Relaxed structures from a DFT study of interstitial O in amorphous InGaZnO4 (cooled at 270 K/ps)

They can include metastable forms and reference structures, such as a clean host or a free molecule. Learned potentials proposed many of the starting structures, and made any amorphous part.

A periodic cell (24 Ga, 24 In, 96 O and 24 Zn atoms), relaxed in r2SCAN:
168
Lattice="12.9055 0 0 0 12.9055 0 0 0 12.9055" pbc="T T T"
Zn 11.846 2.059 0.044
O 6.112 9.66 0.107
Ga 4.031 2.833 0.334
O 0.528 0.952 0.447
In 10.096 7.479 0.368
O 3.005 9.838 0.592
O 10.712 5.54 0.825
In 3.684 6.278 0.784
In 0.421 6.941 0.839
Zn 1.437 11.236 0.776
O 5.529 12.447 0.862
O 12.803 10.204 1.009
O 9.536 11.174 1.033
O 7.886 4.182 1.111
O 1.187 4.979 1.12
O 8.459 8.511 1.348
In 9.687 0.396 1.408
O 10.621 2.496 1.64
O 5.514 2.849 1.556
Zn 9.697 4.191 1.673
O 3.026 2.29 1.923
Ga 1.456 1.216 2.011
O 11.635 7.767 1.954
In 6.477 8.693 2.009
O 4.603 7.783 2.098
Ga 3.14 8.979 2.205
O 1.857 7.652 2.274
O 1.974 12.389 2.265
Ga 6.8 3.829 2.466
Zn 6.48 12.009 2.529
O 3.724 5.247 2.621
Zn 9.123 10.027 2.649
Zn 12.271 9.515 2.688
O 8.084 0.223 2.782
In 1.962 4.175 2.913
O 11.184 0.273 3.027
O 0.652 2.511 3.038
In 4.698 1.829 3.213
Zn 10.716 6.599 3.236
O 7.182 10.298 3.22
O 9.271 5.21 3.428
In 11.557 2.345 3.549
O 6.416 5.225 3.582
O 3.733 9.979 3.595
O 10.725 10.236 3.83
O 5.02 12.76 3.77
O 6.862 2.598 3.922
In 3.019 11.854 3.933
In 4.66 6.545 3.969
O 6.522 7.701 4.021
O 0.712 9.383 4.087
Ga 7.926 6.38 4.155
O 9.246 7.748 4.159
Ga 8.045 1.187 4.324
In 1.295 7.396 4.268
Ga 11.119 11.979 4.375
O 9.602 2.161 4.585
O 11.482 4.239 4.701
O 1.56 5.343 4.655
O 12.13 7.073 4.676
O 2.502 0.782 4.788
O 4.239 3.093 4.759
O 12.884 11.958 5.051
O 3.255 7.774 5.163
In 6.959 9.275 5.34
In 6.042 4.022 5.442
In 9.48 4.113 5.365
In 10.477 8.664 5.536
Zn 5.584 12.29 5.628
Ga 0.951 0.453 5.677
O 12.621 1.849 5.691
Ga 3.647 9.512 5.686
Ga 0.531 10.295 5.657
O 7.348 0.271 5.798
O 7.88 5.4 5.828
Ga 12 5.621 5.794
O 4.733 5.599 5.928
O 5.265 10.411 5.853
O 2.321 10.795 5.872
O 10.287 12.62 5.893
Zn 3.475 1.963 6.094
O 8.765 9.924 6.061
Zn 2.749 5.142 6.174
Zn 10.634 1.508 6.35
O 12.065 9.512 6.608
O 10.536 6.505 6.709
Ga 0.481 3.025 6.947
O 4.668 0.566 7.037
O 6.61 2.898 7.037
O 2.333 3.315 6.979
O 6.494 7.969 7.007
In 8.77 11.769 7.03
O 10.027 3.108 7.116
O 0.099 4.827 7.134
O 1.635 0.629 7.415
Zn 8.512 6.287 7.479
In 4.763 6.964 7.611
Ga 6.453 1.169 7.675
O 3.566 8.87 7.807
O 2.912 6.063 7.953
Ga 3.271 0.226 8.323
Zn 11.464 10.289 8.34
O 7.27 12.521 8.281
O 12.466 2.303 8.399
Zn 11.17 7.107 8.406
Zn 2.053 7.851 8.533
O 12.808 11.719 8.476
O 8.712 7.845 8.573
Ga 0.198 0.616 8.683
O 9.842 11.23 8.695
Zn 6.745 3.764 8.833
Zn 3.014 4.009 8.78
O 8.294 4.887 8.841
O 0.341 7.126 8.787
Ga 7.005 8.468 8.828
O 6.111 10.191 8.935
Ga 0.323 5.313 8.966
In 10.532 3.219 9.091
Ga 4.253 10.058 9.098
O 3.124 11.503 9.11
O 3.393 1.731 9.323
O 6.457 1.863 9.44
O 11.201 8.687 9.449
O 11.444 5.163 9.479
O 4.78 4.125 9.572
O 5.65 7.308 9.551
O 9.984 1.279 9.678
Ga 6.958 11.623 9.859
O 1.573 4.504 9.967
Ga 4.851 2.307 10.205
O 0.889 0.463 10.34
Zn 9.482 8.297 10.35
O 1.47 9.18 10.287
In 1.044 11.227 10.268
In 10.344 12.267 10.454
Zn 12.702 8.188 10.551
Ga 8.434 5.146 10.665
O 7.471 8.843 10.824
O 4.274 9.48 10.926
Zn 5.144 5.41 11.037
O 5.634 12.24 11.04
O 9.645 3.711 11.054
O 8.327 11.68 11.103
O 6.855 4.475 11.222
O 11.987 11.195 11.154
Zn 9.234 1.796 11.409
O 9.43 6.505 11.351
Ga 5.774 8.34 11.393
In 11.213 5.124 11.693
Zn 2.632 8.69 11.782
Ga 1.694 0.799 11.91
O 12.515 3.534 11.925
O 5.266 2.042 11.996
In 1.593 4.208 12.047
O 12.188 7.038 11.991
O 2.609 2.331 12.08
O 10.063 9.179 12.076
O 2.402 11.966 12.068
O 5.196 6.882 12.292
Ga 6.305 0.47 12.364
O 10.549 0.665 12.4
O 3.777 4.534 12.511
O 2.154 7.01 12.457
In 8.212 10.097 12.527
In 4.448 11.088 12.488
Zn 7.042 3.192 12.611
O 7.846 1.378 12.693
Zn 11.283 10.575 12.841

A periodic cell (24 Ga, 24 In, 96 O and 24 Zn atoms), relaxed in r2SCAN:
168
Lattice="12.9055 0 0 0 12.9055 0 0 0 12.9055" pbc="T T T"
Zn 11.815 2.096 0.088
Ga 3.966 2.791 0.246
O 6.118 9.702 0.176
In 10.133 7.504 0.379
O 0.467 0.959 0.494
O 3.01 9.871 0.629
In 3.803 6.216 0.723
Zn 1.426 11.223 0.756
O 10.694 5.553 0.914
In 0.459 6.946 0.898
O 5.497 12.503 0.865
O 9.531 11.172 1.005
O 7.953 4.133 1.127
O 1.115 4.946 1.104
O 12.764 10.274 1.088
O 8.46 8.528 1.3
O 5.522 2.855 1.429
In 9.777 0.334 1.475
O 10.665 2.443 1.736
Zn 9.743 4.136 1.758
O 3.01 2.258 1.862
O 11.67 7.824 1.943
Ga 1.415 1.208 2.053
O 4.617 7.767 2.084
In 6.513 8.663 2.056
Ga 3.164 8.957 2.206
O 1.936 12.382 2.258
Ga 6.821 3.757 2.436
O 1.794 7.747 2.36
Zn 6.479 11.995 2.507
O 3.771 5.212 2.558
Zn 9.12 10.043 2.614
O 8.115 0.187 2.798
In 1.981 4.171 2.849
Zn 12.377 9.509 2.802
O 11.274 0.183 3.083
In 4.735 1.784 3.097
O 0.649 2.523 3.079
Zn 10.736 6.559 3.118
O 7.177 10.291 3.227
O 6.478 5.163 3.549
O 9.445 5.08 3.58
O 3.707 9.986 3.594
In 11.573 2.236 3.662
O 4.921 12.719 3.703
O 10.696 10.185 3.807
O 6.821 2.502 3.852
In 4.672 6.487 3.954
O 6.532 7.63 4.022
O 9.213 7.67 4.026
In 2.887 11.842 3.968
Ga 7.969 6.266 4.155
Ga 8.075 1.146 4.353
In 1.305 7.424 4.362
O 0.689 9.395 4.373
Ga 11.124 11.883 4.434
O 1.618 5.362 4.542
O 9.583 2.195 4.636
O 12.092 7.004 4.555
O 4.227 3.01 4.675
O 2.27 0.709 4.86
O 11.713 4.035 5.134
O 3.334 7.763 5.222
In 6.034 3.942 5.412
In 10.378 8.6 5.423
In 6.898 9.188 5.375
O 12.721 11.818 5.412
Zn 5.559 12.235 5.498
In 9.556 4.086 5.57
Ga 3.646 9.55 5.57
O 9.99 12.618 5.692
O 7.242 0.28 5.792
O 12.446 1.661 5.75
O 7.873 5.337 5.835
Ga 11.953 5.749 5.834
Ga 0.822 0.343 5.911
O 4.707 5.503 5.86
O 5.272 10.388 5.859
O 2.387 10.854 5.889
Zn 3.323 1.935 5.954
Zn 2.711 4.972 6.066
O 8.704 9.812 6.09
Ga 0.522 10.224 6.095
Zn 10.512 1.37 6.434
Ga 0.157 3.249 6.603
O 11.87 9.232 6.591
O 10.44 6.432 6.726
O 2.092 3.17 6.83
O 4.633 0.523 6.923
O 6.708 2.834 6.98
O 6.354 7.899 7.006
O 0.196 5.076 7.089
In 8.83 11.62 7.074
O 10.07 2.995 7.265
Ga 6.472 1.068 7.529
Zn 8.383 6.27 7.492
In 4.52 6.994 7.504
O 1.553 0.373 7.611
O 2.797 5.905 7.788
O 3.466 8.875 7.907
Ga 3.327 0.018 8.131
O 0.642 10.364 8.104
O 7.351 12.455 8.266
O 12.713 2.637 8.377
Zn 11.168 6.996 8.441
Zn 11.547 10.034 8.354
O 10.321 11.473 8.483
O 8.582 7.81 8.593
Zn 1.625 8.646 8.552
Zn 3.063 4.245 8.689
Zn 6.75 3.617 8.812
O 8.194 4.87 8.841
Ga 0.476 5.423 8.914
O 0.39 7.233 8.895
Ga 6.854 8.327 8.85
Ga 1.234 1.692 8.969
O 6.109 10.113 8.951
O 3.165 1.624 9.193
In 10.769 3.193 9.194
Ga 4.272 9.966 9.17
O 3.244 11.495 9.221
O 6.209 1.715 9.299
O 4.751 4.042 9.527
O 11.559 5.203 9.498
O 5.498 7.143 9.474
O 11.091 8.555 9.515
O 9.995 1.331 9.721
Ga 6.971 11.565 9.836
O 1.571 4.364 9.918
Ga 4.665 2.259 10.121
In 1.078 11.312 10.052
O 0.748 0.533 10.306
Zn 9.376 8.212 10.368
In 10.432 12.336 10.396
O 1.38 9.287 10.531
Zn 12.637 8.211 10.63
Ga 8.437 5.091 10.651
Zn 5.28 5.552 10.781
O 7.42 8.769 10.874
O 8.453 11.546 10.936
O 4.286 9.45 11.01
O 12.052 11.201 11.008
O 9.69 3.724 11.062
O 5.704 12.146 11.069
O 6.837 4.423 11.187
Zn 9.236 1.817 11.441
O 9.41 6.461 11.385
Ga 5.785 8.42 11.62
In 11.213 5.151 11.729
Ga 1.574 0.753 11.943
O 5.119 1.951 11.889
O 12.484 3.518 11.89
Zn 2.607 8.706 11.859
O 2.514 2.292 11.981
In 1.567 4.216 12.032
O 2.361 11.975 12.047
O 12.191 7.03 12.069
O 10.102 9.179 12.055
Ga 6.251 0.495 12.328
O 5.31 6.822 12.294
O 10.541 0.675 12.435
O 3.709 4.491 12.457
O 2.204 7.012 12.545
In 8.255 10.111 12.507
In 4.412 11.129 12.511
O 7.777 1.411 12.609
Zn 6.992 3.219 12.627
Zn 11.377 10.529 12.739

A periodic cell (24 Ga, 24 In, 96 O and 24 Zn atoms), relaxed in r2SCAN:
168
Lattice="12.9055 0 0 0 12.9055 0 0 0 12.9055" pbc="T T T"
Zn 11.792 2.076 0.082
Ga 3.957 2.81 0.24
O 6.11 9.694 0.194
O 0.457 0.937 0.44
In 10.083 7.489 0.427
O 3.032 9.922 0.65
Zn 1.45 11.257 0.725
In 3.813 6.218 0.755
O 5.534 12.529 0.849
O 10.727 5.56 0.9
In 0.436 6.976 0.935
O 1.082 4.977 1.148
O 12.826 10.231 1.081
O 8.006 4.116 1.184
O 9.136 11.258 1.179
O 8.431 8.492 1.336
O 5.53 2.871 1.412
In 9.72 0.345 1.479
O 10.65 2.444 1.723
Zn 9.789 4.17 1.798
O 3.005 2.283 1.864
Ga 1.404 1.244 2
O 11.635 7.85 1.976
O 4.566 7.79 2.132
In 6.48 8.673 2.078
Ga 3.122 8.976 2.209
O 1.929 12.416 2.207
Ga 6.818 3.773 2.441
O 1.663 7.896 2.431
Zn 6.59 12.015 2.448
O 3.732 5.224 2.59
Zn 9.09 9.996 2.683
O 8.084 0.319 2.829
Zn 12.414 9.507 2.842
In 1.943 4.185 2.901
O 0.602 2.535 3.033
O 11.221 0.186 3.082
In 4.733 1.816 3.098
Zn 10.733 6.621 3.186
O 7.135 10.287 3.283
O 6.455 5.201 3.507
O 9.477 5.145 3.602
O 3.645 10.017 3.618
O 4.961 12.734 3.646
In 11.528 2.244 3.657
O 10.722 10.175 3.822
O 6.794 2.552 3.875
In 2.954 11.922 3.882
In 4.646 6.483 3.983
O 6.496 7.632 4.046
Ga 7.944 6.267 4.134
O 9.149 7.723 4.058
Ga 8.059 1.228 4.398
In 1.332 7.467 4.442
Ga 11.098 11.893 4.441
O 0.78 9.462 4.535
O 1.636 5.424 4.576
O 12.097 7.112 4.614
O 9.565 2.278 4.692
O 4.214 3.002 4.696
O 2.262 0.739 4.759
O 11.742 4.11 5.135
O 3.358 7.799 5.25
In 6.01 3.943 5.414
In 6.941 9.154 5.389
O 12.742 11.851 5.363
Zn 5.655 12.199 5.396
In 10.333 8.587 5.477
Ga 3.711 9.571 5.528
In 9.605 4.191 5.649
O 12.349 1.685 5.702
O 9.999 12.634 5.726
O 7.251 0.298 5.803
Ga 0.78 0.449 5.779
O 7.823 5.311 5.801
O 4.712 5.518 5.881
Ga 11.988 5.821 5.87
O 5.341 10.365 5.874
Zn 3.344 1.886 5.994
O 2.633 11.037 5.992
Zn 2.704 4.903 6.125
O 8.695 9.824 6.149
Ga 0.373 10.261 6.168
Zn 10.453 1.414 6.456
O 1.96 3.118 6.528
Ga 0.104 3.289 6.553
O 10.386 6.406 6.666
O 11.726 9.357 6.656
O 4.562 0.389 6.828
O 6.613 2.788 6.977
O 0.206 5.114 7.113
O 6.48 7.788 7.072
In 8.85 11.64 7.114
O 10.134 3.054 7.315
Ga 3.142 12.181 7.405
O 1.599 0.338 7.459
Ga 6.352 1.02 7.529
Zn 8.061 6.326 7.457
In 4.572 6.95 7.574
O 2.859 5.84 7.832
O 3.567 8.86 7.9
O 0.711 10.371 8.047
O 7.35 12.481 8.274
O 12.81 2.641 8.353
Zn 10.798 6.94 8.496
Zn 1.732 8.654 8.512
Zn 11.548 10.015 8.487
O 10.313 11.456 8.545
O 8.666 7.75 8.647
Ga 1.365 1.639 8.819
Zn 6.693 3.606 8.773
O 8.052 4.938 8.83
O 0.428 7.343 8.794
Zn 3.052 4.3 8.942
Ga 0.444 5.549 8.908
Ga 6.944 8.35 8.936
O 6.182 10.11 8.958
O 3.064 2.263 9.081
O 3.289 11.457 9.07
In 10.916 3.164 9.234
Ga 4.348 9.941 9.198
O 6.126 1.696 9.286
O 11.53 5.266 9.484
O 4.872 4.156 9.601
O 5.54 7.24 9.568
O 11.098 8.497 9.573
O 10.081 1.325 9.732
Ga 7 11.593 9.842
In 1.206 11.319 10.021
Ga 4.611 2.323 10.09
O 1.549 4.745 10.088
O 0.881 0.513 10.198
In 10.451 12.333 10.446
Zn 12.736 8.104 10.547
Zn 9.403 8.26 10.473
O 1.44 9.289 10.502
Ga 8.442 5.103 10.62
Zn 5.334 5.569 10.873
O 7.465 8.786 10.919
O 12.132 11.165 10.882
O 8.477 11.544 10.944
O 9.704 3.739 10.998
O 4.314 9.474 11.03
O 5.721 12.133 11.069
O 6.897 4.499 11.323
Zn 9.248 1.838 11.408
O 9.42 6.469 11.399
Ga 5.802 8.414 11.624
In 11.215 5.177 11.723
Ga 1.582 0.772 11.887
O 5.053 1.943 11.858
O 12.439 3.498 11.867
Zn 2.627 8.742 11.879
O 2.471 2.329 12.012
O 2.387 11.987 12.002
In 1.515 4.238 12.089
O 12.222 7.056 12.068
O 10.114 9.225 12.156
Ga 6.229 0.535 12.287
O 10.517 0.64 12.437
O 5.332 6.845 12.362
O 3.683 4.514 12.484
Zn 11.686 10.262 12.517
In 4.454 11.141 12.535
O 7.774 1.427 12.555
In 8.239 10.166 12.56
Zn 7.046 3.231 12.671
O 2.222 7.109 12.671

A periodic cell (24 Ga, 24 In, 97 O and 24 Zn atoms), relaxed in r2SCAN:
169
Lattice="12.9055 0 0 0 12.9055 0 0 0 12.9055" pbc="T T T"
Zn 11.774 2.126 0.113
Ga 3.915 2.756 0.243
O 6.102 9.68 0.215
Zn 11.211 10.566 0.213
In 10.121 7.506 0.407
O 0.397 0.915 0.457
O 3.001 9.862 0.629
Zn 1.396 11.179 0.718
In 3.836 6.158 0.756
O 5.514 12.499 0.828
O 10.743 5.567 0.871
In 0.418 6.953 0.954
O 9.472 11.192 1.113
O 7.986 4.089 1.176
O 1.041 4.942 1.154
O 12.766 10.259 1.23
O 5.503 2.865 1.426
O 8.441 8.503 1.359
In 9.726 0.392 1.523
O 10.652 2.479 1.775
Zn 9.778 4.203 1.768
O 2.988 2.257 1.875
Ga 1.39 1.204 1.994
O 11.624 7.835 2.014
O 4.568 7.747 2.122
In 6.476 8.655 2.094
Ga 3.11 8.923 2.195
O 1.97 12.389 2.156
Ga 6.82 3.737 2.452
O 1.631 7.88 2.463
Zn 6.512 12.002 2.456
O 3.721 5.185 2.6
Zn 9.112 9.984 2.713
O 8.085 0.231 2.822
In 1.917 4.157 2.89
Zn 12.453 9.455 2.947
O 0.606 2.493 3.044
O 11.201 0.188 3.124
In 4.704 1.811 3.114
Zn 10.712 6.638 3.225
O 7.164 10.295 3.231
O 6.46 5.153 3.546
O 9.46 5.142 3.594
O 3.644 9.98 3.589
O 4.965 12.723 3.647
In 11.539 2.245 3.685
O 6.797 2.501 3.871
O 10.721 10.155 3.867
In 2.957 11.893 3.855
In 4.651 6.441 3.98
O 6.496 7.606 4.034
O 9.14 7.715 4.124
Ga 7.944 6.249 4.159
Ga 8.049 1.173 4.387
In 1.341 7.412 4.474
Ga 11.114 11.872 4.471
O 1.617 5.371 4.583
O 0.79 9.397 4.619
O 2.293 0.735 4.728
O 9.554 2.211 4.705
O 4.235 2.983 4.731
O 12.092 7.104 4.663
O 11.705 4.087 5.109
O 3.379 7.759 5.226
O 12.806 11.837 5.304
In 6.033 3.911 5.436
In 6.947 9.101 5.412
Zn 5.67 12.17 5.396
Ga 3.72 9.538 5.51
In 9.58 4.122 5.619
In 10.327 8.576 5.555
O 12.37 1.665 5.718
O 7.282 0.242 5.808
Ga 0.818 0.439 5.756
O 7.85 5.296 5.83
O 5.356 10.335 5.832
O 10.068 12.583 5.817
O 4.701 5.467 5.884
Ga 11.962 5.774 5.877
O 2.697 11.047 5.942
Zn 3.349 1.86 6.01
Zn 2.704 4.846 6.114
O 8.676 9.824 6.158
Ga 0.349 10.256 6.194
Zn 10.466 1.386 6.488
O 1.958 3.078 6.556
Ga 0.095 3.239 6.604
O 10.406 6.452 6.717
O 11.627 9.532 6.71
O 4.601 0.389 6.819
O 6.703 2.756 6.972
O 6.454 7.757 7.042
O 0.17 5.051 7.123
In 8.85 11.606 7.156
O 10.203 3.057 7.302
O 1.648 0.314 7.436
Ga 3.192 12.156 7.362
Ga 6.379 1 7.535
Zn 8.24 6.305 7.481
In 4.559 6.905 7.531
O 2.81 5.825 7.814
O 3.557 8.817 7.824
O 0.8 10.338 8.007
O 7.331 12.448 8.3
O 12.808 2.576 8.397
Zn 1.71 8.545 8.423
Zn 11.071 6.992 8.471
O 8.633 7.797 8.631
Zn 11.571 10.105 8.594
O 0.303 7.327 8.684
O 10.233 11.467 8.679
Ga 1.373 1.575 8.83
Zn 6.74 3.588 8.777
O 8.092 4.924 8.849
Zn 3.051 4.278 8.925
Ga 0.492 5.543 8.908
Ga 6.912 8.314 8.893
O 6.157 10.07 8.932
O 3.395 11.428 9.021
O 3.052 2.25 9.105
Ga 4.336 9.83 9.172
O 6.135 1.694 9.283
In 10.909 3.176 9.255
O 11.581 5.238 9.498
O 5.492 7.224 9.524
O 4.883 4.147 9.556
O 11.082 8.514 9.577
O 9.912 1.416 9.742
Ga 6.885 11.562 9.849
In 1.444 11.243 9.969
Ga 4.618 2.321 10.077
O 1.597 4.786 10.11
O 0.905 0.409 10.177
Zn 9.39 8.25 10.435
O 1.629 9.14 10.364
In 10.177 12.441 10.501
Ga 8.447 5.128 10.644
Zn 12.705 8.33 10.631
O 12.431 10.629 10.629
Zn 5.345 5.581 10.805
O 7.443 8.768 10.92
O 9.724 3.797 11.033
O 4.333 9.449 11.027
O 5.592 12.147 11.037
O 8.292 11.585 11.052
O 6.889 4.503 11.31
O 9.422 6.495 11.403
Zn 9.171 1.981 11.472
O 11.811 11.623 11.524
Ga 5.805 8.401 11.644
In 11.252 5.223 11.697
Ga 1.503 0.71 11.895
O 5.035 1.95 11.852
O 12.434 3.499 11.852
Zn 2.671 8.627 11.85
O 2.417 2.262 12.041
O 2.349 11.929 12.003
In 1.508 4.205 12.093
O 12.243 7.107 12.067
O 10.093 9.232 12.148
Ga 6.195 0.509 12.256
O 5.311 6.817 12.33
O 10.41 0.779 12.484
O 3.656 4.46 12.492
In 4.409 11.114 12.538
O 7.699 1.443 12.565
In 8.217 10.104 12.583
Zn 6.938 3.241 12.678
O 2.228 7.06 12.727

A periodic cell (24 Ga, 24 In, 97 O and 24 Zn atoms), relaxed in HSE06:
169
Lattice="12.9055 0 0 0 12.9055 0 0 0 12.9055" pbc="T T T"
Zn 11.778 2.115 0.124
O 6.122 9.688 0.217
Zn 11.216 10.569 0.196
Ga 3.911 2.767 0.25
In 10.115 7.496 0.411
O 0.409 0.912 0.453
O 3.014 9.886 0.628
Zn 1.406 11.2 0.734
In 3.847 6.169 0.753
O 5.514 12.496 0.803
O 10.717 5.568 0.862
In 0.429 6.963 0.95
O 9.473 11.195 1.1
O 7.992 4.065 1.196
O 1.043 4.963 1.154
O 12.765 10.282 1.229
O 5.5 2.876 1.436
O 8.444 8.495 1.359
In 9.747 0.383 1.54
O 10.666 2.472 1.799
Zn 9.784 4.195 1.778
O 2.996 2.275 1.887
Ga 1.398 1.229 1.983
O 11.631 7.821 2.001
O 4.583 7.768 2.124
In 6.489 8.664 2.095
Ga 3.111 8.923 2.173
O 1.973 12.419 2.161
Zn 6.517 12.018 2.433
Ga 6.821 3.74 2.463
O 1.62 7.906 2.464
O 3.716 5.221 2.6
Zn 9.108 9.999 2.699
O 8.092 0.251 2.808
In 1.916 4.184 2.877
Zn 12.45 9.449 2.935
O 0.61 2.516 3.029
O 11.202 0.181 3.14
In 4.707 1.834 3.119
Zn 10.725 6.636 3.237
O 7.163 10.307 3.198
O 9.469 5.132 3.604
O 6.468 5.155 3.556
O 3.61 10.011 3.554
O 4.964 12.751 3.636
In 11.558 2.232 3.688
In 2.969 11.926 3.841
O 6.801 2.51 3.879
O 10.716 10.155 3.87
In 4.666 6.454 3.975
O 6.517 7.608 4.028
O 9.157 7.693 4.139
Ga 7.958 6.238 4.172
Ga 8.047 1.175 4.38
In 1.341 7.409 4.459
Ga 11.108 11.865 4.483
O 1.627 5.377 4.572
O 0.775 9.377 4.64
O 2.274 0.73 4.735
O 9.563 2.196 4.699
O 4.248 2.978 4.74
O 12.106 7.079 4.667
O 11.704 4.075 5.133
O 3.379 7.777 5.192
O 12.789 11.825 5.33
In 6.029 3.92 5.438
In 6.932 9.075 5.436
Ga 3.713 9.556 5.436
Zn 5.669 12.174 5.385
In 9.582 4.095 5.601
In 10.311 8.585 5.555
O 12.379 1.66 5.716
O 7.281 0.245 5.798
Ga 0.812 0.42 5.77
O 7.873 5.28 5.835
O 5.354 10.325 5.78
O 10.062 12.572 5.824
O 4.712 5.484 5.867
Ga 11.954 5.767 5.889
O 2.721 11.06 5.921
Zn 3.337 1.856 6
Zn 2.705 4.848 6.109
O 8.655 9.825 6.144
Ga 0.321 10.235 6.201
Zn 10.479 1.381 6.479
O 1.957 3.079 6.556
Ga 0.104 3.239 6.604
O 10.418 6.464 6.731
O 11.61 9.505 6.721
O 4.598 0.376 6.817
O 6.664 2.754 6.969
O 6.432 7.761 7.041
O 0.17 5.051 7.131
In 8.829 11.603 7.14
O 10.174 3.047 7.299
O 1.657 0.313 7.438
Ga 3.192 12.143 7.356
Ga 6.361 0.996 7.531
Zn 8.294 6.27 7.501
In 4.553 6.912 7.528
O 2.836 5.808 7.809
O 3.55 8.79 7.865
O 0.797 10.329 7.998
O 7.314 12.435 8.284
O 12.802 2.572 8.392
Zn 1.702 8.551 8.45
Zn 11.11 6.997 8.475
O 8.615 7.789 8.632
Zn 11.543 10.109 8.6
O 0.314 7.305 8.721
O 10.197 11.466 8.663
Ga 1.372 1.578 8.826
Zn 6.728 3.581 8.768
O 8.094 4.901 8.865
Ga 0.483 5.519 8.922
Ga 6.9 8.299 8.886
O 6.153 10.056 8.939
Zn 3.06 4.293 8.96
O 3.382 11.409 9.011
O 3.039 2.262 9.128
In 10.893 3.177 9.235
Ga 4.334 9.82 9.18
O 6.119 1.684 9.276
O 11.581 5.216 9.504
O 5.494 7.205 9.507
O 4.893 4.138 9.576
O 11.079 8.514 9.585
O 9.941 1.411 9.751
Ga 6.881 11.553 9.84
In 1.44 11.247 9.963
Ga 4.614 2.32 10.076
O 1.594 4.791 10.13
O 0.926 0.409 10.174
Zn 9.384 8.23 10.433
O 1.611 9.163 10.386
In 10.15 12.435 10.479
Zn 12.703 8.308 10.63
O 12.413 10.669 10.591
Ga 8.459 5.115 10.652
Zn 5.38 5.602 10.792
O 7.444 8.761 10.929
O 9.739 3.79 11.024
O 4.345 9.45 11.034
O 8.291 11.565 11.039
O 5.594 12.143 11.027
O 6.904 4.532 11.342
O 9.435 6.482 11.4
Zn 9.19 1.976 11.477
O 11.778 11.607 11.475
In 11.252 5.217 11.704
Ga 5.814 8.415 11.666
Ga 1.516 0.71 11.891
O 5.005 1.946 11.851
O 12.436 3.515 11.892
Zn 2.674 8.653 11.855
O 2.355 11.934 11.997
O 2.404 2.268 12.069
In 1.501 4.198 12.105
O 12.261 7.081 12.069
Ga 6.177 0.518 12.236
O 10.093 9.213 12.162
O 5.305 6.832 12.331
O 10.399 0.776 12.508
O 7.674 1.458 12.51
O 3.631 4.467 12.519
In 4.415 11.12 12.528
In 8.229 10.094 12.577
Zn 6.94 3.25 12.69
O 2.248 7.103 12.768
